Relaxed structures: Fm-3m ZrO2(111) on I41/a HfGeO4(112)

4 cells of ZrO2(111) on 1 of HfGeO4(112), with [1-21] along [11-1]; the film is strained by +0.4% and −4.6% in the plane and +2.6% along its normal. The learned potential PET-MAD placed the film on the substrate, for up to three pairs of terminations. DFT then relaxed up to 6 Å on each side of the interface, with the rest of the substrate held and the rest of the film rigid, and the same atoms of each slab alone.

The interface (14 Ge, 14 Hf, 112 O and 28 Zr atoms), relaxed in r2SCAN+rVV10:
168
Lattice="6.2493 0 0 0 6.8527 0 0 0 53.76" pbc="T T F"
O 2.695 5.784 6.793
O 4.712 3.279 7.062
O 2.474 1.771 7.236
O 5.192 0.227 7.418
Ge 4.273 1.759 7.784
O 0.428 4.764 7.773
Hf 4.267 5.142 7.838
Hf 1.325 6.735 7.905
Ge 1.375 3.243 7.985
O 0.533 1.866 8.645
O 2.748 3.931 8.809
O 3.033 6.616 9.064
O 4.401 2.028 9.581
O 4.696 4.81 9.941
O 0.507 6.568 9.927
O 0.866 3.599 10.56
Hf 6.183 1.688 10.721
Ge 3.097 0.02 10.793
Hf 3.118 3.423 10.782
Ge 6.217 5.102 10.768
O 2.163 1.508 10.965
O 2.57 5.347 11.514
O 4.657 0.341 11.554
O 4.883 3.101 11.888
O 0.089 5.466 12.499
O 0.308 1.386 12.834
O 2.402 3.226 12.879
O 2.761 0.2 13.426
Hf 4.984 0 13.626
Ge 1.86 1.713 13.626
Ge 4.984 3.426 13.626
Hf 1.86 5.139 13.626
O 4.083 4.939 13.826
O 4.442 1.913 14.372
O 0.287 3.753 14.418
O 0.506 6.526 14.753
O 1.967 2.04 15.364
O 2.187 4.813 15.699
O 4.281 6.652 15.744
O 4.639 3.627 16.291
Ge 0.614 0 16.491
Hf 3.738 1.713 16.491
Hf 0.614 3.426 16.491
Ge 3.738 5.139 16.491
O 5.962 1.513 16.691
O 0.071 5.34 17.238
O 2.165 0.327 17.283
O 2.385 3.099 17.618
O 3.846 5.466 18.23
O 4.065 1.386 18.565
O 6.16 3.226 18.61
O 0.269 0.2 19.157
Hf 2.492 0 19.357
Ge 5.617 1.713 19.357
Ge 2.492 3.426 19.357
Hf 5.617 5.139 19.357
O 1.591 4.939 19.557
O 1.949 1.913 20.103
O 4.044 3.753 20.148
O 4.263 6.526 20.483
O 5.727 2.048 21.091
O 5.94 4.807 21.421
O 1.794 6.646 21.482
O 2.155 3.628 22.025
Ge 4.368 0 22.219
Hf 1.247 1.714 22.224
Hf 4.371 3.421 22.232
Ge 1.237 5.129 22.203
O 3.473 1.511 22.421
O 5.914 0.34 23.002
O 3.849 5.345 22.994
O 6.13 3.124 23.368
O 1.307 5.425 23.933
O 1.583 1.402 24.283
O 3.678 3.213 24.407
O 4.029 0.21 24.925
Hf 6.245 0.039 25.08
Ge 3.11 1.707 25.136
Ge 0.012 3.464 25.107
Hf 3.082 5.156 25.081
O 5.352 4.955 25.44
O 5.702 1.957 25.838
O 1.591 3.707 25.888
O 1.737 6.515 26.084
O 3.165 1.841 26.938
O 3.312 5.012 27.191
O 5.809 6.816 27.277
O 6.042 3.529 27.738
Zr 2.033 0.004 28.029
Zr 1.93 3.478 28.042
Zr 5.133 1.761 28.055
Zr 5.075 5.182 28.202
O 1.067 1.652 28.637
O 1.121 5.262 28.816
O 3.872 0.116 28.945
O 3.823 3.315 28.996
O 5.279 1.717 30.264
O 5.192 5.181 30.27
O 1.792 3.43 30.387
O 1.91 0.059 30.529
Zr 4.061 0.046 31.133
Zr 4.092 3.433 31.105
Zr 0.924 1.738 31.184
Zr 0.958 5.174 31.151
O 3.075 5.135 31.84
O 3.101 1.772 31.869
O 6.047 0.008 31.964
O 6.048 3.472 31.961
O 4.112 0.028 33.383
O 0.987 1.741 33.383
O 4.112 3.455 33.383
O 0.987 5.168 33.383
Zr 6.18 0.028 34.153
Zr 3.055 1.741 34.153
Zr 6.18 3.454 34.153
Zr 3.055 5.167 34.153
O 1.997 0.028 34.921
O 5.122 1.741 34.921
O 1.997 3.454 34.921
O 5.122 5.167 34.921
O 6.195 0.028 36.393
O 3.07 1.741 36.393
O 6.195 3.455 36.393
O 3.07 5.168 36.393
Zr 2.013 0.028 37.162
Zr 5.138 1.741 37.162
Zr 2.013 3.454 37.162
Zr 5.138 5.167 37.162
O 4.081 0.028 37.931
O 0.956 1.741 37.931
O 4.081 3.454 37.931
O 0.956 5.167 37.931
O 2.028 0.028 39.402
O 5.153 1.741 39.402
O 2.028 3.455 39.402
O 5.153 5.168 39.402
Zr 4.096 0.028 40.172
Zr 0.972 1.741 40.172
Zr 4.096 3.454 40.172
Zr 0.972 5.167 40.172
O 6.164 0.028 40.94
O 3.039 1.741 40.94
O 6.164 3.454 40.94
O 3.039 5.167 40.94
O 4.152 0.026 42.407
O 1.027 1.74 42.407
O 4.152 3.453 42.407
O 1.027 5.166 42.407
Zr 6.235 0.024 43.173
Zr 3.11 1.737 43.173
Zr 6.235 3.45 43.173
Zr 3.11 5.164 43.173
O 2.056 0.026 43.946
O 5.181 1.739 43.946
O 2.056 3.452 43.946
O 5.181 5.166 43.946
O 0.054 0.026 45.37
O 3.179 1.739 45.37
O 0.054 3.453 45.37
O 3.179 5.166 45.37
Zr 2.046 0.026 46.139
Zr 5.17 1.739 46.139
Zr 2.046 3.452 46.139
Zr 5.17 5.165 46.139
O 4.253 0.027 46.992
O 1.128 1.74 46.992
O 4.253 3.453 46.992
O 1.128 5.167 46.992

The strained slab of Fm-3m ZrO2(111) alone (56 O and 28 Zr atoms), relaxed in r2SCAN+rVV10:
84
Lattice="6.2493 0 0 0 6.8527 0 0 0 33.6" pbc="T T F"
O 6.01 0.028 6.967
O 2.885 1.741 6.967
O 6.01 3.454 6.967
O 2.885 5.168 6.967
Zr 1.951 0.028 7.811
Zr 5.075 1.741 7.811
Zr 1.951 3.454 7.811
Zr 5.075 5.168 7.811
O 3.957 0.028 8.579
O 0.832 1.741 8.579
O 3.957 3.454 8.579
O 0.832 5.167 8.579
O 1.957 0.028 10.001
O 5.082 1.742 10.001
O 1.957 3.455 10.001
O 5.082 5.168 10.001
Zr 4.027 0.029 10.776
Zr 0.902 1.742 10.776
Zr 4.027 3.455 10.776
Zr 0.902 5.168 10.776
O 6.108 0.028 11.547
O 2.983 1.742 11.547
O 6.108 3.455 11.547
O 2.983 5.168 11.547
O 4.1 0.03 13.021
O 0.975 1.743 13.021
O 4.1 3.456 13.021
O 0.975 5.169 13.021
Zr 6.168 0.029 13.79
Zr 3.043 1.742 13.79
Zr 6.168 3.455 13.79
Zr 3.043 5.169 13.79
O 1.986 0.029 14.559
O 5.11 1.742 14.559
O 1.986 3.455 14.559
O 5.11 5.169 14.559
O 6.183 0.03 16.03
O 3.058 1.743 16.03
O 6.183 3.456 16.03
O 3.058 5.169 16.03
Zr 2.002 0.029 16.8
Zr 5.126 1.742 16.8
Zr 2.002 3.455 16.8
Zr 5.126 5.169 16.8
O 4.069 0.029 17.568
O 0.944 1.742 17.568
O 4.069 3.455 17.568
O 0.944 5.169 17.568
O 2.017 0.03 19.04
O 5.141 1.743 19.04
O 2.017 3.456 19.04
O 5.141 5.169 19.04
Zr 4.085 0.029 19.809
Zr 0.96 1.742 19.809
Zr 4.085 3.455 19.809
Zr 0.96 5.169 19.809
O 6.152 0.029 20.578
O 3.027 1.742 20.578
O 6.152 3.455 20.578
O 3.027 5.169 20.578
O 4.14 0.028 22.044
O 1.015 1.741 22.044
O 4.14 3.455 22.044
O 1.015 5.168 22.044
Zr 6.223 0.026 22.811
Zr 3.099 1.739 22.811
Zr 6.223 3.452 22.811
Zr 3.099 5.165 22.811
O 2.044 0.028 23.584
O 5.169 1.741 23.584
O 2.044 3.454 23.584
O 5.169 5.167 23.584
O 0.043 0.028 25.007
O 3.167 1.741 25.007
O 0.043 3.454 25.007
O 3.167 5.167 25.007
Zr 2.034 0.027 25.777
Zr 5.159 1.74 25.777
Zr 2.034 3.454 25.777
Zr 5.159 5.167 25.777
O 4.241 0.029 26.629
O 1.117 1.742 26.629
O 4.241 3.455 26.629
O 1.117 5.168 26.629
